Relaxed point defects in BaO3 (P-421m)

Each is one defect in a periodic cell, named by the atoms that it adds and removes. Nearby atoms may have rearranged, and its site needn't be the most stable one. Unless it was free, the lattice is the bulk crystal's, which may come from another functional.

One Ba vacancy (Ba15O48, charge -2), loosely relaxed in r2SCAN+rVV10:
63
Lattice="5.5952 5.5952 -7.2946 5.5952 -5.5952 -7.2946 -5.5952 5.5952 -7.2946" pbc="T T T"
Ba 5.596 5.59 -18.446
Ba 8.367 2.813 -18.246
O 5.583 2.811 -17.288
O 4.734 1.944 -16.473
O 6.449 3.686 -16.51
O 3.632 4.703 -16.317
O 1.946 6.467 -16.321
O 2.79 5.58 -15.517
Ba 5.594 0.012 -14.595
Ba 2.693 2.68 -14.602
Ba 2.67 8.514 -14.592
O 5.62 2.793 -13.669
O 0.031 2.803 -13.593
O -0.029 8.398 -13.589
O 4.731 1.95 -12.867
O 6.496 3.635 -12.869
O 0.881 3.734 -12.833
O -0.881 7.465 -12.834
O 3.684 -0.855 -12.679
O 7.509 0.866 -12.676
O -0.831 2.038 -12.739
O 3.68 4.749 -12.679
O 1.94 6.463 -12.714
O 0.836 9.161 -12.737
O 9.176 -0.882 -12.639
O 2.016 0.892 -12.645
O 2.851 0.019 -11.851
O 2.809 5.616 -11.899
O 8.346 -0.004 -11.846
Ba 5.599 0.007 -10.939
Ba -2.785 2.802 -10.95
Ba 2.809 2.83 -10.942
Ba 0.002 5.603 -10.942
Ba 5.6 5.588 -10.732
O 5.587 -2.745 -10.039
O 0.013 2.798 -9.994
O 5.606 2.756 -10.044
O 4.711 -3.577 -9.246
O 6.459 -1.907 -9.213
O -0.852 1.92 -9.217
O 4.735 1.918 -9.218
O 6.483 3.587 -9.25
O 0.864 3.663 -9.179
O 3.564 4.766 -9.155
O -3.557 6.436 -9.162
O -1.867 4.719 -9.062
O 1.869 6.482 -9.061
O 3.654 -0.862 -9.023
O 1.968 0.901 -9.026
O -2.796 5.574 -8.305
O 2.799 5.63 -8.303
O 2.813 0.03 -8.222
Ba 2.918 -2.903 -7.298
Ba 0.004 -0.001 -7.301
Ba 5.595 0.007 -7.297
Ba 2.916 2.925 -7.312
O -0.02 2.812 -6.374
O -0.897 1.969 -5.574
O 0.868 3.655 -5.572
O 3.66 -0.86 -5.42
O 1.919 0.855 -5.387
O 2.794 -0.009 -4.607
Ba 2.798 2.786 -3.647

One Ba vacancy (Ba15O48, charge -1, atomic moments summing to 0.9 μB), loosely relaxed in r2SCAN+rVV10:
63
Lattice="5.5952 5.5952 -7.2946 5.5952 -5.5952 -7.2946 -5.5952 5.5952 -7.2946" pbc="T T T"
O 5.588 2.805 -17.281
O 4.745 1.944 -16.468
O 6.448 3.679 -16.508
O 3.637 4.709 -16.326
O 1.95 6.463 -16.323
O 2.796 5.579 -15.526
Ba 5.595 0.007 -14.564
Ba 2.707 2.695 -14.596
O 5.615 2.8 -13.657
O 0.029 2.809 -13.579
O -0.028 8.393 -13.576
O 4.733 1.954 -12.864
O 6.481 3.642 -12.857
O 0.884 3.723 -12.829
O -0.884 7.48 -12.828
O 3.681 -0.856 -12.691
O 9.182 -0.879 -12.656
O 2.007 0.883 -12.664
O 7.511 0.864 -12.689
O -0.825 2.05 -12.739
O 3.669 4.751 -12.678
O 1.942 6.465 -12.718
O 0.825 9.148 -12.733
O 2.845 0.017 -11.868
O 8.35 -0.005 -11.864
O 2.799 5.615 -11.902
Ba 0 0.011 -11.14
Ba 2.807 2.809 -10.952
Ba 8.393 2.791 -10.953
Ba 0.005 5.597 -10.953
Ba 2.8 -2.781 -10.944
Ba 8.383 -2.79 -10.948
Ba 5.6 0.006 -10.949
O 5.59 -2.755 -10.02
O 0.009 2.804 -9.987
O 5.603 2.764 -10.024
O 4.72 -3.589 -9.228
O 6.459 -1.913 -9.203
O -0.85 1.929 -9.214
O 4.734 1.921 -9.206
O 6.474 3.597 -9.231
O 0.854 3.664 -9.174
O 3.533 4.767 -9.169
O -3.527 6.438 -9.174
O -1.872 4.722 -9.068
O 1.874 6.479 -9.065
O 3.65 -0.861 -9.025
O 1.963 0.892 -9.035
O -2.792 5.574 -8.324
O 2.798 5.631 -8.322
O 2.807 0.028 -8.23
Ba 2.903 -2.887 -7.292
Ba 0.001 0.005 -7.296
Ba 5.599 0.002 -7.305
Ba -2.894 2.899 -7.299
Ba 2.889 2.911 -7.313
O -0.015 2.807 -6.363
O -0.882 1.967 -5.562
O 0.866 3.653 -5.568
O 3.658 -0.86 -5.423
O 1.93 0.855 -5.385
O 2.802 -0.007 -4.61
Ba 0 0.001 -3.455

One O vacancy (Ba16O47, charge -2), loosely relaxed in r2SCAN+rVV10:
63
Lattice="5.5952 5.5952 -7.2946 5.5952 -5.5952 -7.2946 -5.5952 5.5952 -7.2946" pbc="T T T"
Ba 5.496 5.67 -18.324
Ba 2.873 8.298 -18.329
O 5.595 2.798 -17.314
O 4.756 1.921 -16.506
O 6.433 3.675 -16.505
O 1.94 6.454 -16.351
O 3.656 4.732 -16.343
O 2.812 5.61 -15.545
Ba 5.556 0.024 -14.613
Ba 2.715 2.874 -14.497
Ba 0.075 5.521 -14.502
O 5.594 2.798 -13.635
O -0.002 8.394 -13.632
O -1.101 1.683 -12.867
O 1.099 3.91 -12.872
O 4.714 1.956 -12.833
O 6.474 3.639 -12.833
O -0.845 7.514 -12.831
O 0.841 9.272 -12.83
O 9.131 -0.99 -12.679
O 3.671 -0.875 -12.7
O 7.406 0.738 -12.679
O 1.948 0.843 -12.682
O 3.783 4.855 -12.679
O 2.058 6.585 -12.679
O 8.254 -0.14 -11.885
O 2.817 -0.013 -11.884
O 2.935 5.736 -11.886
Ba 2.72 2.893 -11.038
Ba 0.096 5.523 -11.03
Ba 2.778 -2.746 -10.903
Ba 5.548 0.022 -10.897
Ba -2.781 8.346 -10.904
O 5.594 -2.797 -10.017
O 5.595 2.798 -10.024
O -0.001 2.8 -9.94
O 4.741 -3.65 -9.204
O 6.447 -1.944 -9.204
O 4.713 1.962 -9.217
O 6.472 3.634 -9.213
O 1.945 0.851 -9.092
O -0.86 1.937 -9.139
O 0.861 3.661 -9.14
O -1.946 4.743 -9.089
O 3.656 4.733 -9.053
O 1.939 6.455 -9.053
O 3.668 -0.871 -8.98
O -3.669 6.466 -8.981
O 2.785 5.581 -8.251
O 2.784 0.015 -8.236
O -2.783 5.583 -8.235
Ba 0.035 -0.023 -7.317
Ba -2.818 2.834 -7.319
Ba 2.818 2.761 -7.32
Ba 5.518 -5.519 -7.204
Ba 2.882 -2.872 -7.201
O -0.002 2.798 -6.389
O -0.861 1.938 -5.588
O 0.857 3.657 -5.586
O 3.648 -0.844 -5.385
O 1.924 0.873 -5.406
O 2.78 0.015 -4.589
Ba 0.05 -0.021 -3.604

One O vacancy (Ba16O47, charge -1, atomic moments summing to 0.9 μB), loosely relaxed in r2SCAN+rVV10:
63
Lattice="5.5952 5.5952 -7.2946 5.5952 -5.5952 -7.2946 -5.5952 5.5952 -7.2946" pbc="T T T"
O 5.594 2.799 -17.303
O 4.748 1.926 -16.499
O 6.441 3.67 -16.498
O 3.653 4.731 -16.338
O 1.934 6.449 -16.341
O 2.801 5.598 -15.537
Ba 5.581 0.018 -14.602
Ba 5.607 5.581 -14.603
Ba 2.783 8.405 -14.603
Ba -0.031 0.067 -14.542
Ba 2.737 2.825 -14.549
Ba 0.026 5.53 -14.545
O 5.594 2.798 -13.64
O -0.001 8.393 -13.638
O -0.914 1.884 -12.865
O 0.912 3.709 -12.867
O 4.72 1.95 -12.838
O 6.467 3.646 -12.838
O -0.848 7.518 -12.837
O 0.844 9.268 -12.836
O 3.679 -0.883 -12.7
O 9.212 -0.899 -12.691
O 1.963 0.833 -12.685
O 7.492 0.816 -12.693
O 3.696 4.777 -12.692
O 1.976 6.492 -12.692
O 8.333 -0.06 -11.892
O 2.827 -0.025 -11.885
O 2.857 5.656 -11.891
Ba -0.037 0.063 -10.984
Ba -2.737 2.761 -10.992
Ba 2.733 2.836 -10.989
Ba 0.036 5.534 -10.982
Ba 2.775 -2.771 -10.927
Ba 5.572 0.018 -10.921
Ba -2.779 8.371 -10.925
O 5.594 -2.797 -10.007
O 5.594 2.799 -10.012
O -0.001 2.8 -9.944
O 4.738 -3.651 -9.2
O 6.45 -1.943 -9.198
O 4.72 1.953 -9.207
O 6.467 3.644 -9.206
O 1.943 0.853 -9.069
O -0.861 1.939 -9.144
O 0.86 3.66 -9.145
O -1.943 4.74 -9.064
O 3.665 -0.868 -9.017
O 3.662 4.74 -9.043
O -3.665 6.463 -9.018
O 1.943 6.458 -9.047
O 2.794 0.005 -8.242
O -2.793 5.593 -8.241
O 2.797 5.595 -8.242
Ba 2.86 -2.826 -7.252
Ba 2.812 2.786 -7.31
O -0.001 2.798 -6.36
O -0.862 1.937 -5.558
O 0.86 3.658 -5.557
O 3.633 -0.834 -5.387
O 1.917 0.882 -5.406
O 2.771 0.028 -4.59
Ba 0.025 -0.02 -3.626

One O vacancy (Ba16O47, charge -3, atomic moments summing to 0.9 μB), loosely relaxed in r2SCAN+rVV10:
63
Lattice="5.5952 5.5952 -7.2946 5.5952 -5.5952 -7.2946 -5.5952 5.5952 -7.2946" pbc="T T T"
O 5.538 2.848 -17.242
O 6.444 3.711 -16.502
O 4.745 1.966 -16.383
O 3.493 4.572 -16.286
O 1.777 6.289 -16.284
O 2.602 5.397 -15.489
Ba 2.71 2.702 -14.574
Ba 5.45 5.607 -14.623
Ba 2.815 8.25 -14.628
Ba 0.005 0.068 -14.515
O 0.035 2.831 -13.826
O 5.63 2.786 -13.66
O -0.011 8.43 -13.663
O 4.745 1.895 -12.906
O -0.806 1.992 -12.924
O -0.904 7.545 -12.911
O 6.453 3.622 -12.802
O 0.826 9.25 -12.802
O 3.663 -0.852 -12.69
O 3.544 4.633 -12.691
O 1.838 6.34 -12.696
O 9.37 -0.749 -12.641
O 1.97 0.893 -12.647
O 7.642 0.98 -12.638
O 2.83 0.016 -11.865
O 2.755 5.553 -11.885
O 8.513 0.121 -11.847
Ba 8.407 -2.723 -10.99
Ba 5.67 0.014 -10.981
Ba 5.629 5.54 -10.981
Ba 2.745 8.426 -10.987
Ba -0.019 0.287 -10.81
Ba -2.502 2.782 -10.817
Ba 2.904 2.794 -10.849
Ba -0.002 5.709 -10.843
O 0.385 3.189 -10.655
O 5.557 -2.839 -10.105
O 5.644 2.74 -9.948
O 0.967 3.769 -9.393
O 4.676 -3.716 -9.335
O 6.404 -1.991 -9.276
O 6.511 3.643 -9.209
O 3.65 -0.878 -9.102
O 4.76 1.95 -9.088
O -3.678 6.446 -9.101
O 1.961 0.862 -8.971
O -1.178 1.616 -9.01
O -1.932 4.764 -8.972
O 3.716 4.78 -9.001
O 1.983 6.518 -8.999
O 2.817 -0.049 -8.233
O -2.85 5.61 -8.234
O 2.83 5.628 -8.212
Ba 5.5 -0.084 -7.274
Ba 2.87 -2.789 -7.224
Ba 2.646 2.853 -7.246
Ba 0.054 5.452 -7.241
O -0.218 2.577 -6.427
O -1.002 1.797 -5.506
O 3.693 -0.826 -5.351
O 1.944 0.865 -5.397
O 1.153 3.953 -5.428
O 2.815 0.035 -4.57

One O vacancy (Ba16O47, charge +1, atomic moments summing to 0.9 μB), loosely relaxed in r2SCAN+rVV10:
63
Lattice="5.5952 5.5952 -7.2946 5.5952 -5.5952 -7.2946 -5.5952 5.5952 -7.2946" pbc="T T T"
O 5.593 2.799 -17.28
O 4.732 1.941 -16.479
O 6.456 3.656 -16.479
O 3.661 4.739 -16.345
O 1.942 6.456 -16.348
O 2.798 5.596 -15.544
Ba 5.598 -0.002 -14.573
Ba 2.829 2.793 -14.631
Ba 8.36 2.805 -14.63
Ba 2.799 8.39 -14.58
O 5.594 2.799 -13.632
O -0.001 8.394 -13.632
O -0.485 2.319 -12.908
O 0.484 3.278 -12.907
O 4.735 1.936 -12.832
O 6.453 3.661 -12.831
O -0.863 7.534 -12.834
O 0.86 9.254 -12.833
O 3.633 -0.838 -12.7
O 9.305 -0.801 -12.698
O 1.908 0.884 -12.703
O 7.597 0.91 -12.701
O 3.594 4.682 -12.699
O 1.885 6.392 -12.701
O 2.775 0.026 -11.912
O 8.418 0.024 -11.891
O 2.774 5.571 -11.892
Ba 2.792 8.379 -10.955
Ba 8.397 -2.785 -10.95
Ba 0.015 -0.011 -10.896
Ba 5.607 0.005 -10.947
Ba -2.808 2.809 -10.906
Ba 2.807 2.785 -10.904
Ba -0.013 5.61 -10.905
Ba 5.577 5.595 -10.938
O 5.594 -2.795 -9.965
O -0.002 2.799 -9.993
O 5.593 2.8 -9.981
O 4.74 -3.649 -9.155
O 6.453 -1.939 -9.161
O -0.861 1.94 -9.19
O 4.736 1.937 -9.182
O 0.856 3.656 -9.189
O 6.453 3.661 -9.184
O 3.662 -0.865 -9.06
O 1.935 6.449 -9.052
O -3.664 6.458 -9.061
O 1.943 0.852 -9.031
O -1.944 4.741 -9.028
O 3.654 4.732 -9.049
O 2.809 -0.01 -8.243
O -2.808 5.607 -8.242
O 2.799 5.596 -8.248
Ba -0.003 0.003 -7.286
Ba 5.592 0.031 -7.332
Ba 2.795 2.8 -7.292
Ba 5.598 5.566 -7.34
O -0.002 2.799 -6.324
O -0.862 1.94 -5.521
O 0.859 3.657 -5.521
O 3.687 -0.888 -5.407
O 1.962 0.834 -5.409
O 2.821 -0.026 -4.618

One interstitial Ba atom (Ba17O48, charge +1, atomic moments summing to 0.9 μB), loosely relaxed in r2SCAN+rVV10:
65
Lattice="5.5952 5.5952 -7.2946 5.5952 -5.5952 -7.2946 -5.5952 5.5952 -7.2946" pbc="T T T"
Ba 2.842 2.819 -18.241
Ba 5.557 5.585 -18.179
O 5.595 2.798 -17.222
O 4.736 1.941 -16.409
O 6.464 3.662 -16.444
O 3.695 4.809 -16.376
O 1.904 6.436 -16.422
O 2.79 5.638 -15.609
Ba 10.927 0.096 -14.619
Ba 2.752 3.2 -14.595
Ba 2.922 8.089 -14.633
Ba 2.923 0.078 -14.034
O 5.585 2.757 -13.704
O 0.117 8.485 -13.725
O -0.022 2.872 -13.641
O 4.662 1.856 -13.004
O 1.026 9.411 -13.027
O -0.917 2.031 -12.857
O 6.388 3.559 -12.799
O 0.8 3.767 -12.838
O -0.68 7.688 -12.811
O 9.252 -0.821 -12.741
O 7.573 0.9 -12.671
O 3.703 4.796 -12.678
O 1.977 6.473 -12.726
O 4.154 -1.341 -12.61
O 1.632 1.182 -12.351
O 8.414 0.011 -11.894
O 2.838 5.657 -11.89
O 2.523 0.305 -11.545
Ba 0.028 5.651 -10.956
Ba 2.786 -2.718 -10.946
Ba 5.559 0.014 -10.934
Ba -2.782 2.846 -10.945
Ba 2.804 2.88 -10.879
O 5.591 -2.754 -9.995
O 5.514 2.713 -9.998
O 0.036 2.796 -9.981
O 4.735 -3.616 -9.202
O 6.471 -1.927 -9.185
O -0.829 1.946 -9.186
O 4.655 1.854 -9.193
O 6.351 3.554 -9.186
O 0.851 3.685 -9.17
O -3.23 5.183 -9.196
O 3.665 4.742 -9.082
O -1.809 4.831 -9.099
O 2.028 6.53 -9.129
O -3.572 6.608 -9.079
O 3.642 -0.834 -9.033
O 1.918 0.898 -8.902
O 2.859 5.669 -8.318
O 2.814 0.019 -8.181
Ba 2.805 -2.694 -7.296
Ba 0.112 -0.056 -7.268
Ba 5.536 0.054 -7.299
Ba 2.912 2.73 -7.284
Ba 0.431 5.527 -7.313
O 0.214 2.643 -6.372
O -0.71 1.855 -5.586
O 1.002 3.554 -5.57
O 3.703 -0.832 -5.396
O 2.002 0.869 -5.394
O 2.856 0.023 -4.586
Ba 0.054 0.029 -3.637

One interstitial O atom (Ba16O49, charge +2), relaxed in r2SCAN+rVV10:
65
Lattice="5.5952 5.5952 -7.2946 5.5952 -5.5952 -7.2946 -5.5952 5.5952 -7.2946" pbc="T T T"
Ba 5.609 5.491 -18.221
O 5.629 2.766 -17.304
O 4.759 1.896 -16.546
O 6.452 3.617 -16.465
O 3.665 4.752 -16.387
O 1.973 6.467 -16.392
O 2.808 5.6 -15.593
Ba 2.887 2.776 -14.674
Ba 5.596 0.05 -14.574
O 0.258 3.055 -14.08
O 5.597 2.803 -13.62
O 0.003 8.391 -13.619
O -0.927 1.875 -12.952
O 0.837 3.627 -13.018
O 1.936 0.853 -12.76
O 4.734 1.972 -12.804
O 6.461 3.663 -12.843
O -0.823 7.528 -12.805
O 0.861 9.255 -12.846
O 3.638 -0.85 -12.733
O 9.25 -0.834 -12.739
O 7.556 0.865 -12.739
O 3.629 4.718 -12.723
O 1.931 6.428 -12.729
O 2.773 0.002 -11.953
O 8.382 -0.006 -11.946
O 2.78 5.576 -11.93
O -0.427 2.374 -11.847
Ba 5.578 0.01 -10.978
Ba 2.763 2.783 -10.978
Ba -0.005 5.546 -10.976
Ba 5.578 5.599 -10.961
Ba 2.805 8.372 -10.97
Ba 8.282 2.818 -10.93
O 5.602 -2.791 -10.042
O 5.562 2.83 -9.999
O 0.084 2.871 -9.731
O 6.477 -1.915 -9.304
O 4.764 -3.63 -9.207
O 4.695 1.954 -9.24
O 6.412 3.657 -9.162
O 3.637 -0.827 -9.118
O 1.921 0.872 -9.073
O -1.92 4.718 -9.074
O 3.645 4.742 -9.08
O -3.62 6.436 -9.121
O 1.958 6.449 -9.086
O -0.786 2.001 -9.042
O 0.901 3.698 -8.944
O 2.797 0.021 -8.302
O -2.777 5.592 -8.302
O 2.818 5.614 -8.294
Ba 2.794 -2.746 -7.357
Ba 5.585 0.09 -7.381
Ba -5.546 5.591 -7.353
Ba 0.007 -0.007 -7.282
Ba -2.792 2.803 -7.292
Ba 2.838 2.796 -7.282
O 0.001 2.801 -6.326
O 3.642 -0.87 -5.465
O -0.847 1.941 -5.533
O 0.85 3.657 -5.54
O 1.949 0.84 -5.436
O 2.806 -0.02 -4.658
Ba 2.803 2.785 -3.687

One interstitial O atom (Ba16O49, charge -2), loosely relaxed in r2SCAN+rVV10:
65
Lattice="5.5952 5.5952 -7.2946 5.5952 -5.5952 -7.2946 -5.5952 5.5952 -7.2946" pbc="T T T"
Ba 5.519 5.573 -18.281
O 5.601 2.764 -17.448
O 6.502 3.66 -16.758
O 4.767 1.94 -16.555
O 3.647 4.711 -16.369
O 1.927 6.426 -16.365
O 2.797 5.576 -15.563
Ba 0.006 0.014 -14.592
Ba 0.027 5.546 -14.569
Ba 5.598 0.147 -14.528
Ba 2.97 2.767 -14.535
O 5.937 3.087 -14.125
O -0.023 8.334 -13.65
O 0.001 2.757 -13.628
O 6.72 3.87 -13.119
O 0.904 3.593 -12.851
O 0.84 9.192 -12.86
O -0.898 1.956 -12.804
O -0.889 7.471 -12.844
O 3.547 -1.008 -12.716
O 9.246 -0.921 -12.719
O 1.823 0.704 -12.717
O 7.541 0.798 -12.731
O 4.35 1.532 -12.71
O 3.626 4.707 -12.74
O 1.91 6.415 -12.715
O 2.629 -0.207 -11.92
O 8.373 -0.066 -11.919
O 2.768 5.538 -11.922
O 5.143 2.328 -11.766
Ba 2.78 2.662 -10.955
Ba 8.21 2.783 -11.031
Ba 5.619 5.354 -11.025
Ba 2.821 8.278 -10.995
Ba 5.489 -0.036 -10.945
Ba 0.005 5.53 -10.913
O 5.639 -2.858 -10.02
O -0.024 2.805 -10.014
O 5.684 2.823 -9.667
O 4.781 -3.781 -9.29
O -0.942 1.941 -9.283
O 6.437 -2.005 -9.145
O 3.67 -0.88 -9.084
O 1.956 0.831 -9.089
O 0.825 3.609 -9.141
O 3.667 4.682 -9.07
O 1.953 6.404 -9.08
O -1.896 4.737 -9.031
O -3.619 6.455 -9.037
O 4.791 1.959 -8.917
O 6.55 3.711 -8.897
O 2.815 -0.022 -8.281
O 2.816 5.555 -8.271
O -2.753 5.603 -8.233
Ba 2.817 -2.79 -7.36
Ba 0.056 -0.03 -7.354
Ba -2.739 2.765 -7.298
Ba 2.781 2.789 -7.277
O -0.001 2.76 -6.337
O 0.829 3.67 -5.559
O -0.801 1.858 -5.513
O 3.713 -0.86 -5.368
O 1.972 0.871 -5.366
O 2.823 -0.015 -4.577
Ba 2.76 2.768 -3.631

One interstitial O atom (Ba16O49, charge -4), relaxed in r2SCAN+rVV10:
65
Lattice="5.5952 5.5952 -7.2946 5.5952 -5.5952 -7.2946 -5.5952 5.5952 -7.2946" pbc="T T T"
Ba 5.583 5.606 -18.243
O 5.593 2.826 -17.267
O 4.753 1.949 -16.464
O 6.462 3.682 -16.465
O 3.63 4.681 -16.272
O 1.988 6.463 -16.337
O 2.799 5.597 -15.496
Ba 0.201 0.127 -14.628
Ba 2.688 2.616 -14.635
Ba 8.355 2.775 -14.606
Ba 0.045 5.654 -14.601
Ba 5.582 5.49 -14.527
O 5.649 2.816 -13.63
O -0.041 2.857 -13.624
O 0 8.361 -13.634
O 4.729 1.97 -12.904
O 0.852 9.274 -12.905
O 4.038 -1.224 -12.784
O -0.903 1.983 -12.836
O 6.478 3.65 -12.753
O 0.832 3.719 -12.834
O -0.835 7.53 -12.759
O 9.266 -0.802 -12.706
O 7.478 0.837 -12.687
O 3.617 4.746 -12.706
O 1.975 6.528 -12.682
O 1.852 0.968 -12.523
O 8.354 -0.017 -11.889
O 2.835 5.658 -11.885
O 2.466 0.356 -11.306
Ba 2.797 -2.508 -11.083
Ba 5.317 0.025 -11.079
Ba 2.804 2.838 -10.955
Ba 8.372 2.738 -10.914
Ba 0.075 5.634 -10.91
Ba 8.268 -2.798 -10.828
O 5.343 -2.525 -9.999
O 0.157 2.661 -9.955
O 5.585 2.823 -9.971
O -1.508 4.322 -9.274
O 4.505 -3.424 -9.221
O 6.241 -1.686 -9.221
O -0.745 1.832 -9.16
O 4.73 1.952 -9.171
O 0.984 3.566 -9.161
O 6.465 3.657 -9.166
O -2.545 5.364 -9.118
O 3.733 4.786 -8.981
O 1.944 6.423 -9.04
O 3.612 -0.792 -8.867
O 1.901 0.912 -8.711
O 2.818 5.617 -8.202
O 2.788 0.033 -7.983
O -2.679 5.495 -7.642
Ba 2.922 2.833 -7.24
Ba -2.605 2.868 -7.249
Ba -0.054 5.424 -7.244
O 0.206 2.609 -6.333
O -0.7 1.795 -5.538
O 1.021 3.515 -5.541
O 3.727 -0.912 -5.343
O 2.006 0.812 -5.34
O 2.865 -0.046 -4.539
Ba 0.025 0.145 -3.527
O 1.443 1.377 -1.893

One interstitial O atom (Ba16O49, charge -1, atomic moments summing to 0.9 μB), loosely relaxed in r2SCAN+rVV10:
65
Lattice="5.5952 5.5952 -7.2946 5.5952 -5.5952 -7.2946 -5.5952 5.5952 -7.2946" pbc="T T T"
Ba 5.545 5.567 -18.264
O 5.605 2.767 -17.422
O 6.5 3.66 -16.713
O 4.765 1.933 -16.552
O 3.649 4.711 -16.383
O 1.925 6.423 -16.351
O 2.801 5.567 -15.565
Ba 0.012 0.011 -14.582
Ba 5.607 0.069 -14.593
Ba 2.903 2.779 -14.594
Ba 0.013 5.558 -14.574
O 5.89 3.051 -14.173
O -0.008 2.76 -13.627
O -0.014 8.344 -13.633
O 6.548 3.707 -13.097
O 4.501 1.669 -12.795
O -0.893 1.947 -12.799
O 0.884 3.604 -12.849
O -0.88 7.479 -12.829
O 0.849 9.203 -12.841
O 3.607 -0.948 -12.707
O 9.237 -0.903 -12.718
O 1.887 0.768 -12.708
O 7.527 0.808 -12.731
O 3.64 4.694 -12.734
O 1.928 6.403 -12.718
O 2.718 -0.118 -11.906
O 8.368 -0.049 -11.916
O 2.784 5.534 -11.918
O 5.147 2.324 -11.757
Ba 8.248 2.763 -10.972
Ba 5.598 5.401 -10.963
Ba 2.814 8.302 -10.983
Ba 5.557 -0.095 -10.922
Ba 2.736 2.725 -10.933
Ba -0.011 5.549 -10.933
O 5.634 -2.863 -10.011
O -0.028 2.8 -10.009
O 5.705 2.827 -9.681
O 4.764 -3.76 -9.267
O -0.923 1.928 -9.263
O 6.447 -2.008 -9.153
O 0.826 3.615 -9.153
O 3.664 -0.887 -9.073
O 1.952 0.826 -9.078
O 3.665 4.684 -9.054
O -3.629 6.441 -9.051
O 1.953 6.406 -9.092
O 4.788 1.958 -8.96
O -1.912 4.724 -9.048
O 6.539 3.71 -8.894
O 2.801 -0.034 -8.268
O 2.807 5.56 -8.271
O -2.759 5.595 -8.245
Ba 2.841 -2.826 -7.373
Ba 0.014 0.008 -7.367
Ba -2.749 2.773 -7.29
Ba 2.8 2.774 -7.285
O 0.001 2.755 -6.335
O 0.845 3.65 -5.559
O -0.81 1.868 -5.508
O 3.664 -0.896 -5.394
O 1.938 0.827 -5.391
O 2.791 -0.045 -4.595
Ba 2.781 2.751 -3.648

One interstitial O atom (Ba16O49, charge -3, atomic moments summing to 0.9 μB), loosely relaxed in r2SCAN+rVV10:
65
Lattice="5.5952 5.5952 -7.2946 5.5952 -5.5952 -7.2946 -5.5952 5.5952 -7.2946" pbc="T T T"
Ba 5.601 5.572 -18.25
Ba 2.812 8.35 -18.208
O 5.595 2.821 -17.263
O 4.75 1.936 -16.479
O 6.456 3.673 -16.444
O 3.634 4.706 -16.295
O 1.975 6.478 -16.316
O 2.797 5.594 -15.499
Ba 0.179 0.124 -14.662
Ba 2.69 2.642 -14.667
Ba 8.364 2.792 -14.569
Ba 0.025 5.645 -14.564
Ba 5.584 5.518 -14.537
O -0.033 2.849 -13.617
O 5.626 2.814 -13.626
O 0.004 8.384 -13.627
O 4.728 1.952 -12.882
O 0.867 9.278 -12.881
O -0.888 1.971 -12.827
O 6.465 3.646 -12.762
O 0.842 3.704 -12.824
O -0.831 7.543 -12.766
O 9.267 -0.81 -12.699
O 7.504 0.854 -12.681
O 3.628 4.743 -12.7
O 1.959 6.501 -12.677
O 4.001 -1.186 -12.62
O 1.795 1.023 -12.537
O 8.375 -0.006 -11.882
O 2.826 5.635 -11.88
O 2.604 0.219 -11.641
Ba 2.75 -2.651 -10.984
Ba 5.463 0.068 -10.979
Ba 2.839 2.817 -10.965
Ba 8.279 -2.799 -10.856
Ba 0.058 5.6 -10.908
O 5.349 -2.532 -9.963
O 0.155 2.661 -9.97
O 5.59 2.82 -9.967
O 4.534 -3.447 -9.18
O 6.263 -1.716 -9.18
O -0.744 1.825 -9.178
O 0.992 3.561 -9.179
O 6.479 3.659 -9.181
O -1.495 4.308 -9.182
O 4.738 1.959 -9.15
O 3.708 4.782 -9.003
O -2.537 5.357 -9.015
O 1.93 6.436 -9.023
O 3.617 -0.799 -8.916
O 1.906 0.91 -8.843
O 2.819 5.618 -8.207
O 2.779 0.043 -8.073
O -2.679 5.497 -7.551
Ba -2.676 2.842 -7.253
Ba -0.027 5.496 -7.251
Ba 2.894 2.833 -7.242
O 0.127 2.69 -6.345
O -0.763 1.858 -5.546
O 0.958 3.58 -5.547
O 1.989 0.828 -5.376
O 3.707 -0.892 -5.35
O 2.84 -0.022 -4.557
Ba 0.027 0.136 -3.552
O 1.471 1.349 -1.927

Ba in place of one O atom (Ba17O47, charge -2), loosely relaxed in r2SCAN+rVV10:
64
Lattice="5.5952 5.5952 -7.2946 5.5952 -5.5952 -7.2946 -5.5952 5.5952 -7.2946" pbc="T T T"
Ba 5.451 5.528 -18.163
O 5.607 2.888 -17.2
O 4.697 2.066 -16.415
O 6.519 3.641 -16.374
O 1.976 6.467 -16.414
O 3.66 4.741 -16.302
O 2.786 5.628 -15.548
Ba 2.92 2.764 -14.686
Ba 2.713 8.397 -14.584
Ba -0.053 0.207 -14.467
O 0.439 2.766 -14.548
O 0.002 8.492 -13.673
O 5.676 2.783 -13.634
O -0.824 7.561 -12.926
O 4.762 1.977 -12.827
O 6.517 3.638 -12.827
O 0.828 9.317 -12.804
O 9.091 -0.981 -12.707
O 3.614 -0.844 -12.682
O 7.456 0.806 -12.73
O 3.542 4.612 -12.655
O 1.753 6.233 -12.636
O 2 0.962 -12.517
O -1.06 1.588 -12.419
Ba 0.621 3.253 -12.317
O 8.206 -0.139 -11.921
O 2.812 -0.014 -11.798
O 2.728 5.507 -11.833
Ba 5.555 0.018 -11.049
Ba -0.423 5.907 -10.913
Ba 2.699 8.371 -10.941
Ba 3.19 2.743 -10.662
O 5.488 -2.777 -10.251
O 5.736 2.778 -9.882
O -0.064 2.74 -9.848
O 6.369 -1.856 -9.55
O 4.646 -3.662 -9.42
O 3.622 -0.854 -9.151
O 0.889 3.657 -9.19
O 6.482 3.749 -9.139
O 1.953 6.459 -9.069
O 1.936 0.887 -9.043
O -0.874 1.922 -8.989
O 4.903 1.922 -9.023
O 3.68 4.741 -8.966
O -1.909 4.693 -8.949
O -3.63 6.403 -8.893
O 2.801 -0.023 -8.288
O 2.778 5.615 -8.223
O -2.771 5.555 -8.116
Ba 5.595 -0.1 -7.467
Ba 0.054 5.617 -7.341
Ba 3.171 -2.819 -7.168
Ba 0.077 -0.03 -7.22
Ba 2.746 2.753 -7.196
O -0.126 2.772 -6.373
O -0.987 1.91 -5.565
O 0.729 3.658 -5.594
O 4.236 -1.113 -5.531
O 1.884 0.9 -5.413
O 2.46 0.303 -4.179
Ba 2.813 -2.697 -3.725
Ba 2.637 2.784 -3.68
Ba 0.027 0.044 -3.642
